Relaxed point defects in MgCd4Te5 (I-4m2)

Each is one defect in a periodic cell, named by the atoms that it adds and removes. Nearby atoms may have rearranged, and its site needn't be the most stable one. Unless it was free, the lattice is the bulk crystal's, which may come from another functional.

One Te vacancy (Cd20Mg5Te24, charge +2), relaxed in r2SCAN+rVV10:
49
Lattice="9.2074 4.6037 0 4.6037 -9.2074 0 2.3018 2.3018 -16.2238" pbc="T T T"
Mg 11.53 -2.307 -16.22
Te 6.902 -4.609 -14.709
Te 11.503 -4.615 -14.687
Te 6.931 -0.007 -14.657
Te 11.526 0.005 -14.689
Te 11.487 4.609 -14.663
Cd 9.187 -4.612 -13.115
Cd 4.602 0.001 -13.098
Cd 9.249 0.005 -13.059
Cd 13.833 0.002 -13.105
Cd 9.175 4.584 -13.06
Te 4.522 -2.314 -11.432
Te 9.275 -2.334 -11.433
Te 13.745 -2.281 -11.433
Te 4.681 2.315 -11.429
Te 9.208 2.294 -11.396
Cd 6.899 -1.795 -10.182
Cd 2.306 1.79 -10.175
Cd 11.509 -2.309 -9.724
Cd 6.941 2.24 -9.747
Cd 11.471 2.356 -9.744
Te 11.502 -4.632 -8.162
Te 11.53 0.018 -8.166
Te 2.285 0.017 -8.068
Te 6.93 -0.026 -8.072
Cd 4.61 -0.008 -6.505
Cd 9.265 0.024 -6.49
Cd 9.16 4.562 -6.482
Cd 4.094 -4.604 -6.058
Cd 9.732 -4.614 -6.054
Te 4.618 -6.981 -4.804
Te 4.638 -2.239 -4.795
Te 9.204 -2.234 -4.805
Te 4.579 2.227 -4.799
Te 9.208 2.292 -4.84
Cd 2.29 -2.272 -3.178
Cd 6.919 2.259 -3.174
Cd 6.898 -6.892 -3.123
Cd 6.926 -2.327 -3.123
Cd 11.515 -2.302 -3.132
Te 11.505 -4.632 -1.575
Te 11.519 0.024 -1.565
Te 6.915 -4.609 -1.527
Te 2.304 0 -1.541
Te 6.918 -0.015 -1.544
Mg 4.599 -4.588 -0.004
Mg 4.612 -0.016 -0.001
Mg 9.223 0.011 -0.003
Mg 9.197 4.585 -0.02

One Te vacancy (Cd20Mg5Te24, charge +1, atomic moments summing to 0.4 μB), relaxed in r2SCAN+rVV10:
49
Lattice="9.2074 4.6037 0 4.6037 -9.2074 0 2.3018 2.3018 -16.2238" pbc="T T T"
Mg 6.889 -2.292 -16.205
Mg 2.305 2.289 -16.209
Mg 6.918 2.304 -16.213
Mg 11.506 2.306 -16.22
Te 6.901 -4.606 -14.656
Te 11.551 -4.587 -14.662
Te 11.471 -0.007 -14.658
Te 6.894 0.012 -14.631
Te 11.528 4.591 -14.63
Cd 9.238 -4.576 -13.049
Cd 4.61 -0.012 -12.96
Cd 9.186 -0.018 -12.976
Cd 13.771 0.033 -13.037
Cd 9.229 4.604 -12.978
Te 13.8 -2.259 -11.383
Te 4.605 2.338 -11.387
Te 9.213 2.294 -11.362
Te 4.653 -2.328 -11.341
Te 9.171 -2.338 -11.346
Cd 6.906 -6.614 -9.79
Cd 11.495 -2.304 -9.781
Cd 6.899 2.111 -9.768
Cd 11.535 2.458 -9.784
Cd 6.911 -2.821 -9.652
Te 11.52 -4.683 -8.21
Te 6.919 -0.258 -8.224
Te 11.5 0.062 -8.205
Te 2.299 0.2 -8.195
Cd 4.626 0.006 -6.624
Cd 9.183 0.023 -6.582
Cd 9.217 4.589 -6.573
Cd 4.196 -4.585 -6.219
Cd 9.631 -4.599 -6.212
Te 4.621 -6.942 -4.865
Te 4.628 -2.236 -4.859
Te 4.583 2.248 -4.868
Te 9.216 2.304 -4.916
Te 9.209 -2.246 -4.849
Cd 6.922 2.302 -3.259
Cd 6.901 -6.902 -3.177
Cd 2.293 -2.299 -3.24
Cd 6.92 -2.317 -3.182
Cd 11.525 -2.296 -3.207
Te 6.902 -4.607 -1.55
Te 11.529 -4.613 -1.593
Te 2.307 -0.012 -1.57
Te 6.908 0.013 -1.589
Te 11.505 0.008 -1.58
Mg 9.233 -4.598 -0.014

One interstitial Te atom (Cd20Mg5Te26, charge -2), loosely relaxed in r2SCAN+rVV10:
51
Lattice="9.2074 4.6037 0 4.6037 -9.2074 0 2.3018 2.3018 -16.2238" pbc="T T T"
Mg 6.901 -2.295 -16.221
Te 11.527 0 -14.817
Te 6.712 -4.684 -14.745
Te 7.085 0.085 -14.732
Te 11.028 -4.579 -14.297
Te 12 4.585 -14.285
Cd 9.217 4.617 -13.243
Cd 9.342 -0.038 -13.076
Cd 13.695 0.043 -13.045
Cd 8.745 -4.645 -12.819
Cd 5.066 0.04 -12.787
Te 9.254 2.328 -11.484
Te 13.783 -2.324 -11.45
Te 4.704 -2.348 -11.278
Te 9.117 -2.253 -11.321
Te 4.59 2.31 -11.173
Cd 11.489 -2.335 -9.823
Cd 11.513 2.35 -9.808
Cd 7.02 2.371 -9.788
Cd 6.796 -6.997 -9.722
Cd 6.931 -2.285 -9.58
Te 11.438 0.001 -8.214
Te 6.962 -4.67 -8.11
Te 11.583 -4.587 -8.112
Te 6.855 0.1 -8.102
Te 2.271 -0.044 -8.038
Cd 4.564 -4.609 -6.655
Cd 9.288 -4.734 -6.488
Cd 9.167 0.1 -6.508
Cd 4.598 0.027 -6.407
Cd 9.191 4.602 -6.362
Te 9.2 -2.31 -5.08
Te 4.539 -2.386 -4.951
Te 4.642 -6.803 -4.915
Te 9.189 2.305 -4.755
Te 4.613 2.278 -4.739
Cd 6.927 -2.761 -3.452
Cd 11.449 -1.836 -3.427
Cd 2.345 -2.172 -3.166
Cd 6.849 -7.011 -3.148
Cd 6.907 2.289 -2.985
Te 11.52 -4.116 -1.95
Te 6.892 -0.5 -1.935
Te 6.983 -4.767 -1.484
Te 11.426 0.189 -1.488
Te 2.303 0.005 -1.412
Mg 9.459 -4.812 -0.011
Mg 4.822 0.248 -0.006
Mg 8.965 0.208 0
Te 6.921 2.301 -0.01
Mg 8.994 4.354 -0.008

One interstitial Te atom (Cd20Mg5Te26, charge -1, atomic moments summing to 0.6 μB), relaxed in r2SCAN+rVV10:
51
Lattice="9.2074 4.6037 0 4.6037 -9.2074 0 2.3018 2.3018 -16.2238" pbc="T T T"
Mg 11.421 2.434 -16.193
Mg 11.452 6.739 -16.189
Te 9.721 4.607 -15.973
Te 6.703 -4.65 -14.76
Te 11.519 0.003 -14.767
Te 7.06 0.042 -14.719
Te 11.203 -4.579 -14.5
Te 12.152 4.573 -14.112
Cd 9.291 4.615 -13.115
Cd 8.886 -4.649 -13.031
Cd 9.314 -0.058 -13.047
Cd 13.712 0.074 -13.021
Cd 5.26 0.05 -12.578
Te 13.769 -2.298 -11.454
Te 9.225 2.303 -11.467
Te 9.124 -2.329 -11.389
Te 4.699 -2.361 -11.232
Te 4.624 2.416 -11.221
Cd 6.817 -6.971 -9.774
Cd 11.463 -2.336 -9.835
Cd 11.484 2.363 -9.79
Cd 7.007 2.406 -9.744
Cd 6.974 -2.333 -9.58
Te 11.424 -0.004 -8.233
Te 6.926 -4.695 -8.098
Te 11.545 -4.555 -8.087
Te 2.245 -0.005 -8.085
Te 6.847 0.082 -8.147
Cd 4.529 -4.662 -6.635
Cd 9.239 -4.71 -6.476
Cd 4.574 0.028 -6.472
Cd 9.156 0.106 -6.548
Cd 9.186 4.624 -6.383
Te 9.075 -2.282 -5.061
Te 4.466 -2.373 -5.002
Te 4.55 -6.833 -4.855
Te 4.551 2.265 -4.784
Te 9.148 2.306 -4.798
Cd 6.783 -2.576 -3.437
Cd 11.309 -2.037 -3.405
Cd 6.813 -6.965 -3.162
Cd 2.287 -2.229 -3.209
Cd 6.856 2.281 -3.082
Te 11.446 -4.319 -1.863
Te 6.84 -0.317 -1.85
Te 6.915 -4.662 -1.55
Te 11.431 0.095 -1.558
Te 2.301 -0.016 -1.48
Mg 9.34 -4.703 -0.047
Mg 4.569 -4.602 -0.04
Mg 4.747 0.137 -0.013

Te in place of one Mg atom (Cd20Mg4Te26, charge +2), relaxed in r2SCAN+rVV10:
50
Lattice="9.2074 4.6037 0 4.6037 -9.2074 0 2.3018 2.3018 -16.2238" pbc="T T T"
Mg 11.464 -2.271 -16.159
Mg 6.948 2.285 -16.155
Te 11.508 -4.596 -14.673
Te 6.914 -0.029 -14.659
Te 11.504 0.043 -14.664
Te 6.917 -4.475 -14.507
Te 11.494 4.493 -14.515
Cd 9.211 -0.002 -13.005
Cd 9.327 -4.611 -12.902
Cd 4.714 0.013 -12.926
Cd 13.696 -0.008 -12.921
Cd 9.085 4.616 -12.902
Te 4.6 -2.299 -11.359
Te 9.193 -2.28 -11.372
Te 9.22 2.282 -11.375
Te 13.805 -2.294 -11.335
Te 4.606 2.299 -11.339
Cd 6.904 -6.9 -9.707
Cd 6.904 -2.298 -9.722
Cd 11.484 -2.297 -9.722
Cd 6.929 2.302 -9.727
Cd 11.503 2.302 -9.721
Te 6.903 -4.594 -8.11
Te 11.505 -4.602 -8.122
Te 2.31 0 -8.115
Te 6.908 0.002 -8.116
Te 11.509 0.003 -8.114
Cd 4.601 -4.585 -6.503
Cd 9.209 -4.607 -6.509
Cd 4.61 0.005 -6.509
Cd 9.208 -0.017 -6.508
Cd 9.206 4.611 -6.527
Te 4.606 -6.904 -4.885
Te 4.616 -2.286 -4.865
Te 9.193 -2.312 -4.866
Te 4.608 2.303 -4.864
Te 9.208 2.305 -4.895
Cd 6.894 -6.793 -3.306
Cd 2.295 -2.417 -3.323
Cd 11.51 -2.192 -3.322
Cd 6.927 2.179 -3.309
Cd 6.904 -2.305 -3.246
Te 11.386 -4.61 -1.714
Te 2.43 -0.004 -1.715
Te 6.937 -4.591 -1.574
Te 6.869 -0.016 -1.575
Te 11.507 -0.003 -1.56
Mg 4.625 -4.56 -0.073
Mg 9.182 -0.027 -0.076
Te 4.601 -9.195 -0.008

Te in place of one Mg atom (Cd20Mg4Te26, charge +1, atomic moments summing to 0.6 μB), loosely relaxed in r2SCAN+rVV10:
50
Lattice="9.2074 4.6037 0 4.6037 -9.2074 0 2.3018 2.3018 -16.2238" pbc="T T T"
Mg 6.978 2.295 -16.152
Mg 11.512 2.319 -16.21
Mg 11.423 -2.306 -16.148
Te 11.501 0.013 -14.651
Te 11.507 4.617 -14.657
Te 11.519 -4.609 -14.634
Te 6.902 0.003 -14.63
Te 6.898 -4.379 -14.398
Cd 4.592 -0.02 -13.012
Cd 9.206 -0.011 -12.999
Cd 9.227 4.58 -12.996
Cd 9.33 -4.638 -12.879
Cd 13.669 -0.026 -12.873
Te 9.211 -2.291 -11.352
Te 9.212 2.283 -11.373
Te 4.595 -2.289 -11.343
Te 13.804 -2.348 -11.344
Te 4.609 2.25 -11.345
Cd 6.906 -6.912 -9.732
Cd 6.908 -2.314 -9.727
Cd 11.505 -2.304 -9.715
Cd 6.92 2.293 -9.734
Cd 11.493 2.299 -9.722
Te 6.909 -4.615 -8.114
Te 11.516 -4.614 -8.115
Te 2.295 -0.002 -8.106
Te 6.897 -0.007 -8.118
Te 11.515 -0.003 -8.103
Cd 4.614 -4.611 -6.492
Cd 9.217 -4.593 -6.508
Cd 4.598 -0.01 -6.503
Cd 9.197 0.003 -6.513
Cd 9.204 4.622 -6.49
Te 4.626 -2.31 -4.864
Te 9.167 -2.293 -4.884
Te 4.628 2.306 -4.893
Te 9.219 2.302 -4.873
Te 4.6 -6.906 -4.838
Cd 6.937 -6.864 -3.288
Cd 2.313 -2.46 -3.291
Cd 11.466 -2.253 -3.294
Cd 6.924 2.147 -3.287
Cd 6.904 -2.33 -3.212
Te 11.261 -4.654 -1.741
Te 2.543 -0.052 -1.744
Te 6.892 -4.634 -1.566
Te 6.92 -0.044 -1.549
Te 11.508 -0.047 -1.54
Te 4.595 -8.673 -0.333
Mg 4.607 -4.548 -0.011

Mg in place of one Te atom (Cd20Mg6Te24, charge +2), loosely relaxed in r2SCAN+rVV10:
50
Lattice="9.2074 4.6037 0 4.6037 -9.2074 0 2.3018 2.3018 -16.2238" pbc="T T T"
Mg 11.485 2.291 -16.181
Te 11.527 -4.578 -14.622
Te 6.949 -4.513 -14.616
Te 11.473 -0.059 -14.618
Te 7.005 -0.024 -14.616
Te 11.516 4.616 -14.632
Cd 4.607 0.342 -13.075
Cd 13.757 -0.121 -13.034
Cd 9.221 4.327 -13.009
Cd 9.373 -3.95 -12.905
Mg 6.945 -2.239 -12.914
Cd 9.491 -0.943 -12.79
Te 9.249 1.871 -11.569
Te 4.59 -2.213 -11.453
Te 4.66 2.678 -11.489
Te 13.866 -2.449 -11.448
Cd 7.007 -6.901 -9.854
Cd 6.993 2.307 -9.947
Cd 11.253 2.335 -9.713
Cd 12.056 -2.313 -9.368
Cd 6.389 -2.282 -9.284
Te 2.352 0.031 -8.172
Te 6.93 -4.677 -8.089
Te 11.541 -4.708 -8.131
Te 6.925 0.125 -8.116
Te 11.559 0.061 -8.076
Cd 9.262 4.595 -6.488
Cd 4.65 -4.581 -6.372
Cd 9.255 -4.591 -6.445
Cd 4.614 0.031 -6.446
Cd 9.225 -0.019 -6.448
Te 9.228 2.305 -4.865
Te 4.631 -6.927 -4.847
Te 4.62 -2.259 -4.813
Te 9.205 -2.302 -4.843
Te 4.616 2.317 -4.828
Cd 6.921 -6.888 -3.192
Cd 2.292 -2.287 -3.202
Cd 6.921 -2.285 -3.175
Cd 11.526 -2.297 -3.243
Cd 6.937 2.292 -3.211
Te 11.552 -4.588 -1.595
Te 11.434 -0.007 -1.591
Te 6.935 -4.595 -1.545
Te 2.301 0.01 -1.538
Te 6.898 0.015 -1.525
Mg 4.551 -4.557 -0.152
Mg 9.281 -4.615 -0.033
Mg 4.588 0.049 0.001
Mg 9.205 4.583 -0.018

Mg in place of one Te atom (Cd20Mg6Te24, charge +4), relaxed in r2SCAN+rVV10:
50
Lattice="9.2074 4.6037 0 4.6037 -9.2074 0 2.3018 2.3018 -16.2238" pbc="T T T"
Te 11.636 -4.575 -14.775
Te 11.373 0.019 -14.822
Te 6.863 0.036 -14.736
Te 11.534 4.622 -14.744
Cd 4.593 -0.014 -13.15
Cd 9.125 0.02 -13.125
Cd 9.295 4.587 -13.098
Cd 9.866 -4.63 -12.752
Cd 13.111 -0.021 -12.778
Te 9.215 2.3 -11.482
Te 4.8 -2.338 -11.443
Te 9.119 -2.307 -11.431
Te 13.967 -2.276 -11.386
Te 4.424 2.292 -11.416
Mg 6.797 -4.668 -11.055
Cd 11.542 2.233 -9.894
Cd 6.901 2.343 -9.873
Cd 11.519 -2.275 -9.774
Cd 6.997 -2.06 -9.497
Cd 6.947 -7.153 -9.373
Te 11.534 -4.594 -8.267
Te 6.909 -4.587 -8.165
Te 11.483 0.008 -8.225
Te 6.884 0.213 -8.062
Te 2.319 -0.27 -8.041
Cd 9.326 -4.592 -6.553
Cd 4.507 -4.578 -6.541
Cd 9.247 0.054 -6.499
Cd 9.136 4.548 -6.522
Cd 4.609 -0.032 -6.398
Te 4.618 -6.91 -5.021
Te 9.216 -2.293 -4.992
Te 4.588 2.341 -4.955
Te 4.659 -2.354 -4.877
Te 9.17 2.313 -4.871
Cd 6.874 -6.882 -3.39
Cd 11.54 -2.305 -3.424
Cd 2.304 -2.294 -3.346
Cd 6.995 -2.317 -3.299
Cd 6.842 2.279 -3.291
Te 6.95 -4.647 -1.675
Te 11.458 -4.556 -1.713
Te 2.386 0.046 -1.717
Te 6.897 -0.015 -1.661
Te 11.429 -0.039 -1.727
Mg 4.571 -4.071 -0.557
Mg 9.226 4.169 -0.535
Mg 9.216 -4.593 -0.119
Mg 4.628 0.014 -0.104
Mg 9.182 0.053 -0.131

Mg in place of one Te atom (Cd20Mg6Te24, charge -2), relaxed in r2SCAN+rVV10:
50
Lattice="9.2074 4.6037 0 4.6037 -9.2074 0 2.3018 2.3018 -16.2238" pbc="T T T"
Mg 11.5 2.326 -16.216
Mg 6.945 2.372 -16.199
Te 6.966 -0.001 -14.756
Te 11.519 0.008 -14.66
Te 11.406 4.695 -14.741
Te 6.893 -4.534 -14.627
Te 11.577 -4.53 -14.595
Cd 4.57 0.033 -13.226
Cd 9.228 -4.474 -12.967
Cd 9.207 0.028 -12.99
Cd 13.788 0.029 -12.918
Cd 9.271 4.721 -12.85
Te 4.803 2.292 -11.573
Te 4.608 -2.145 -11.506
Te 9.193 -2.215 -11.292
Te 9.275 2.333 -11.342
Te 14.043 -2.177 -11.137
Cd 11.554 -2.356 -9.702
Cd 11.622 2.216 -9.718
Cd 6.967 2.387 -9.69
Cd 6.847 -2.602 -9.562
Cd 7.82 -6.669 -9.256
Mg 5.539 -4.851 -8.857
Te 2.283 -0.045 -8.154
Te 6.941 -0.02 -8.17
Te 11.207 -4.593 -8.021
Te 11.836 -0.048 -8.009
Cd 7.937 -5.038 -7.008
Cd 9.075 4.606 -6.63
Cd 9.275 -0.092 -6.51
Cd 4.611 0.023 -6.5
Cd 5.388 -4.507 -6.007
Te 9.083 -2.549 -5.132
Te 9.193 2.282 -4.923
Te 4.558 2.375 -4.923
Te 13.712 -2.405 -4.796
Te 4.523 -2.165 -4.69
Cd 11.284 -2.367 -3.379
Cd 6.894 -7.014 -3.277
Cd 6.981 -2.253 -3.284
Cd 6.859 2.299 -3.309
Cd 2.186 -2.28 -3.151
Te 6.902 -4.628 -1.647
Te 11.448 -4.602 -1.611
Te 11.451 -0.07 -1.622
Te 6.92 0.026 -1.582
Te 2.284 0.011 -1.468
Mg 4.594 -4.612 -0.096
Mg 9.169 -4.595 -0.024
Mg 13.728 -4.483 -0.028

Mg in place of one Te atom (Cd20Mg6Te24, charge -4), relaxed in r2SCAN+rVV10:
50
Lattice="9.2074 4.6037 0 4.6037 -9.2074 0 2.3018 2.3018 -16.2238" pbc="T T T"
Mg 16.038 -2.264 -16.221
Te 11.453 -4.636 -14.707
Te 6.933 -0.032 -14.704
Te 11.57 0.019 -14.685
Te 11.472 4.621 -14.693
Te 6.885 -4.587 -14.626
Cd 4.589 -0.1 -13.015
Cd 9.243 0.01 -13.037
Cd 9.135 4.632 -13.006
Cd 9.203 -4.62 -12.924
Cd 13.795 -0.036 -12.878
Te 9.318 -2.248 -11.409
Te 4.68 2.227 -11.428
Te 9.271 2.296 -11.381
Te 14.006 -2.369 -11.308
Te 4.794 -2.326 -11.275
Cd 11.636 -2.341 -9.718
Cd 11.604 2.183 -9.709
Cd 6.952 2.492 -9.711
Cd 7.335 -6.605 -9.224
Cd 7.433 -2.505 -9.155
Mg 5.486 -4.532 -9.051
Te 2.312 -0.09 -8.132
Te 6.875 0.164 -8.116
Te 11.273 -4.53 -7.994
Te 11.668 -0.064 -7.991
Cd 7.969 -4.565 -7.348
Cd 9.12 4.597 -6.62
Cd 9.204 -0.079 -6.505
Cd 4.58 0.078 -6.415
Cd 5.361 -4.69 -6.269
Te 9.131 -2.496 -5.016
Te 4.541 2.533 -5.015
Te 9.162 2.285 -4.873
Te 4.54 -2.247 -4.776
Te 13.727 -2.424 -4.745
Cd 6.951 -6.951 -3.314
Cd 6.943 -2.254 -3.303
Cd 11.312 -2.309 -3.292
Cd 6.758 2.277 -3.336
Cd 2.229 -2.239 -3.217
Te 6.902 -4.606 -1.612
Te 11.457 -4.624 -1.574
Te 6.914 0.002 -1.564
Te 11.513 0.008 -1.588
Te 2.259 0.035 -1.508
Mg 4.62 -4.633 -0.041
Mg 9.177 -4.61 -0.014
Mg 4.604 -0.036 -0.033
Mg 9.228 0.027 -0.026

Mg in place of one Te atom (Cd20Mg6Te24, charge +1, atomic moments summing to 0.5 μB), relaxed in r2SCAN+rVV10:
50
Lattice="9.2074 4.6037 0 4.6037 -9.2074 0 2.3018 2.3018 -16.2238" pbc="T T T"
Mg 6.931 -6.876 -16.202
Mg 11.555 -2.345 -16.203
Mg 11.491 2.283 -16.202
Mg 6.887 2.415 -16.156
Te 6.949 -0.031 -14.668
Te 11.558 4.612 -14.658
Te 11.484 -0.041 -14.618
Te 7.093 -4.522 -14.547
Te 11.421 -4.541 -14.503
Cd 13.847 -0.151 -13.123
Cd 9.237 4.512 -13.06
Cd 4.618 0.33 -13.018
Mg 7.106 -2.28 -12.886
Cd 9.361 -0.499 -12.771
Cd 9.864 -3.5 -12.215
Te 4.644 -2.238 -11.489
Te 9.22 2.088 -11.49
Te 4.655 2.7 -11.507
Te 13.876 -2.377 -11.399
Cd 11.402 -2.514 -9.973
Cd 7.037 -6.95 -9.863
Cd 6.885 2.293 -9.861
Cd 11.341 2.235 -9.68
Cd 6.431 -2.329 -9.319
Te 11.52 -0.18 -8.273
Te 2.371 -0.023 -8.176
Te 6.924 -4.722 -8.082
Te 11.541 -4.664 -8.13
Te 6.943 0.066 -8.094
Cd 4.546 -4.684 -6.499
Cd 9.267 -4.623 -6.458
Cd 9.314 -0.044 -6.503
Cd 9.258 4.586 -6.524
Cd 4.618 -0.014 -6.438
Te 4.589 -2.358 -4.873
Te 9.237 2.276 -4.89
Te 4.613 -6.955 -4.847
Te 9.187 -2.316 -4.849
Te 4.621 2.287 -4.821
Cd 6.91 -6.892 -3.198
Cd 2.298 -2.288 -3.207
Cd 6.878 -2.303 -3.202
Cd 11.501 -2.337 -3.235
Cd 6.954 2.285 -3.21
Te 6.932 -4.598 -1.552
Te 11.55 -4.609 -1.55
Te 11.453 -0.025 -1.602
Te 2.321 0.008 -1.537
Te 6.871 0.002 -1.525
Mg 4.557 -4.649 -0.117

Mg in place of one Te atom (Cd20Mg6Te24, charge +3, atomic moments summing to 0.4 μB), relaxed in r2SCAN+rVV10:
50
Lattice="9.2074 4.6037 0 4.6037 -9.2074 0 2.3018 2.3018 -16.2238" pbc="T T T"
Te 11.438 0.002 -14.807
Te 11.415 -4.603 -14.686
Te 6.9 0.022 -14.702
Te 11.477 4.598 -14.692
Cd 9.177 -4.631 -13.051
Cd 4.591 -0.001 -13.13
Cd 9.192 0.026 -13.077
Cd 9.142 4.592 -13.107
Cd 13.289 0.034 -12.837
Te 9.254 2.321 -11.46
Te 4.74 -2.275 -11.386
Te 9.253 -2.269 -11.408
Te 13.931 -2.297 -11.419
Te 4.612 2.231 -11.378
Mg 6.844 -4.62 -11.332
Cd 6.988 2.328 -9.803
Cd 11.53 2.263 -9.808
Cd 11.576 -2.275 -9.749
Cd 7.004 -7.177 -9.601
Cd 7.063 -2.03 -9.617
Te 6.925 -4.599 -8.327
Te 11.543 -4.588 -8.212
Te 11.514 0.01 -8.172
Te 2.296 -0.176 -8.034
Te 6.921 0.16 -8.029
Cd 4.617 -4.581 -6.601
Cd 9.244 -4.598 -6.617
Cd 9.27 0.021 -6.462
Cd 9.143 4.581 -6.477
Cd 4.607 -0.016 -6.429
Te 4.623 -6.871 -4.978
Te 9.206 -2.332 -4.962
Te 4.582 2.351 -4.957
Te 4.674 -2.352 -4.906
Te 9.188 2.31 -4.856
Cd 6.889 -6.891 -3.356
Cd 11.53 -2.305 -3.393
Cd 2.339 -2.312 -3.35
Cd 6.969 -2.295 -3.274
Cd 6.842 2.294 -3.299
Te 6.962 -4.637 -1.657
Te 11.466 -4.567 -1.677
Te 2.387 0.02 -1.701
Te 11.448 -0.031 -1.692
Te 6.886 0.007 -1.637
Mg 4.593 -4.131 -0.47
Mg 9.234 4.125 -0.491
Mg 9.22 -4.652 -0.065
Mg 4.618 0.021 -0.054
Mg 9.181 0.04 -0.099

Mg in place of one Te atom (Cd20Mg6Te24, charge -1, atomic moments summing to 0.5 μB), relaxed in r2SCAN+rVV10:
50
Lattice="9.2074 4.6037 0 4.6037 -9.2074 0 2.3018 2.3018 -16.2238" pbc="T T T"
Mg 6.945 2.361 -16.196
Te 6.966 -0.024 -14.742
Te 11.474 4.65 -14.688
Te 6.905 -4.569 -14.638
Te 11.593 -4.535 -14.579
Te 11.512 -0.001 -14.637
Cd 4.633 -0.024 -13.148
Cd 9.226 -4.53 -12.982
Cd 9.197 -0.035 -12.977
Cd 13.805 -0.04 -12.962
Cd 9.296 4.659 -12.873
Te 4.788 2.257 -11.533
Te 4.631 -2.265 -11.413
Te 9.186 -2.282 -11.259
Te 9.276 2.293 -11.345
Te 14.04 -2.204 -11.119
Cd 11.557 -2.386 -9.675
Cd 11.576 2.203 -9.691
Cd 6.976 2.417 -9.702
Cd 6.869 -2.358 -9.513
Cd 7.779 -6.783 -9.232
Mg 5.538 -4.822 -9.06
Te 2.276 -0.083 -8.114
Te 6.907 0.068 -8.07
Te 11.21 -4.604 -7.994
Te 11.776 -0.059 -8.004
Cd 7.972 -4.978 -7.129
Cd 9.07 4.643 -6.588
Cd 9.258 -0.08 -6.438
Cd 4.553 0.047 -6.408
Cd 5.196 -4.366 -6.301
Te 9.089 -2.566 -5.137
Te 4.503 2.465 -4.96
Te 4.573 -6.871 -4.896
Te 9.191 2.316 -4.9
Te 4.561 -2.178 -4.672
Cd 11.355 -2.354 -3.438
Cd 6.881 -6.966 -3.258
Cd 7.016 -2.266 -3.251
Cd 6.828 2.341 -3.326
Cd 2.201 -2.295 -3.147
Te 6.912 -4.616 -1.605
Te 11.479 -4.573 -1.627
Te 11.442 -0.089 -1.634
Te 6.909 0.053 -1.601
Te 2.299 0.02 -1.498
Mg 4.579 -4.631 -0.097
Mg 9.203 -4.594 -0.022
Mg 13.76 -4.539 -0.024
Mg 9.185 0.008 -0.002

Mg in place of one Te atom (Cd20Mg6Te24, charge -3, atomic moments summing to 0.4 μB), relaxed in r2SCAN+rVV10:
50
Lattice="9.2074 4.6037 0 4.6037 -9.2074 0 2.3018 2.3018 -16.2238" pbc="T T T"
Mg 6.926 2.317 -16.221
Te 6.943 -0.022 -14.726
Te 11.539 0.024 -14.675
Te 11.463 4.653 -14.7
Te 6.894 -4.566 -14.637
Te 11.522 -4.581 -14.645
Cd 4.592 -0.065 -13.081
Cd 9.222 0.007 -13.01
Cd 9.215 -4.559 -12.946
Cd 13.792 0.003 -12.918
Cd 9.213 4.679 -12.931
Te 4.75 2.249 -11.49
Te 4.747 -2.264 -11.353
Te 9.284 2.315 -11.369
Te 9.232 -2.241 -11.347
Te 14.022 -2.258 -11.225
Cd 11.576 -2.364 -9.735
Cd 11.622 2.187 -9.725
Cd 6.976 2.441 -9.692
Cd 7.117 -2.619 -9.303
Cd 7.623 -6.684 -9.194
Mg 5.449 -4.818 -8.95
Te 2.301 -0.108 -8.127
Te 6.915 0.073 -8.144
Te 11.24 -4.557 -8.011
Te 11.747 -0.069 -8.014
Cd 7.866 -4.633 -7.302
Cd 9.095 4.618 -6.627
Cd 9.231 -0.066 -6.491
Cd 4.605 0.087 -6.449
Cd 5.337 -4.594 -6.114
Te 9.114 -2.514 -5.081
Te 4.547 2.518 -5.016
Te 9.175 2.301 -4.892
Te 13.723 -2.423 -4.749
Te 4.538 -2.186 -4.731
Cd 6.954 -6.972 -3.313
Cd 11.298 -2.346 -3.328
Cd 6.972 -2.248 -3.295
Cd 6.777 2.291 -3.345
Cd 2.211 -2.251 -3.184
Te 6.91 -4.611 -1.631
Te 11.46 -4.624 -1.585
Te 6.912 0.027 -1.577
Te 11.483 -0.026 -1.611
Te 2.282 0.038 -1.494
Mg 4.611 -4.622 -0.075
Mg 9.179 -4.598 -0.018
Mg 13.747 -4.535 -0.013
Mg 9.21 0.035 -0.017

Cd in place of one Te atom (Cd21Mg5Te24, charge +4), relaxed in r2SCAN+rVV10:
50
Lattice="9.2074 4.6037 0 4.6037 -9.2074 0 2.3018 2.3018 -16.2238" pbc="T T T"
Te 6.996 -4.615 -14.708
Te 11.506 -4.602 -14.677
Te 7.031 -0.003 -14.661
Te 11.519 0.023 -14.705
Te 11.537 4.608 -14.666
Cd 13.871 -0.017 -13.293
Cd 4.688 0.293 -13.272
Cd 9.207 4.296 -13.22
Cd 9.232 -4.646 -13.072
Cd 9.303 0.019 -13.028
Te 13.695 -2.372 -11.464
Te 4.536 -2.228 -11.468
Te 9.287 -2.335 -11.447
Te 4.689 2.329 -11.351
Te 9.217 2.267 -11.318
Cd 6.954 -1.756 -10.174
Cd 2.298 1.747 -10.176
Cd 13.465 0.007 -10.052
Cd 6.945 2.255 -9.677
Cd 11.352 -2.408 -9.608
Cd 11.416 2.498 -9.644
Te 11.502 -4.668 -8.068
Te 6.946 -0.032 -8.058
Te 11.527 0.033 -8.036
Te 2.302 0.105 -7.988
Cd 4.648 0.016 -6.461
Cd 9.166 4.593 -6.423
Cd 9.073 0.027 -6.261
Cd 9.687 -4.638 -5.99
Cd 4.176 -4.61 -5.896
Te 4.699 -2.202 -4.769
Te 9.293 2.338 -4.791
Te 4.674 -7.002 -4.734
Te 9.27 -2.258 -4.73
Te 4.626 2.203 -4.742
Cd 6.981 2.268 -3.162
Cd 6.961 -6.909 -3.064
Cd 2.381 -2.258 -3.133
Cd 6.968 -2.315 -3.078
Cd 11.583 -2.3 -3.068
Te 11.527 -4.64 -1.554
Te 6.952 -4.607 -1.513
Te 2.342 -0.01 -1.492
Te 6.97 0.007 -1.529
Te 11.582 0.036 -1.548
Mg 4.65 -4.592 -0.008
Mg 9.256 -4.602 -0.005
Mg 4.667 -0.002 -0.016
Mg 9.283 0.017 -0.042
Mg 9.211 4.593 -0.039
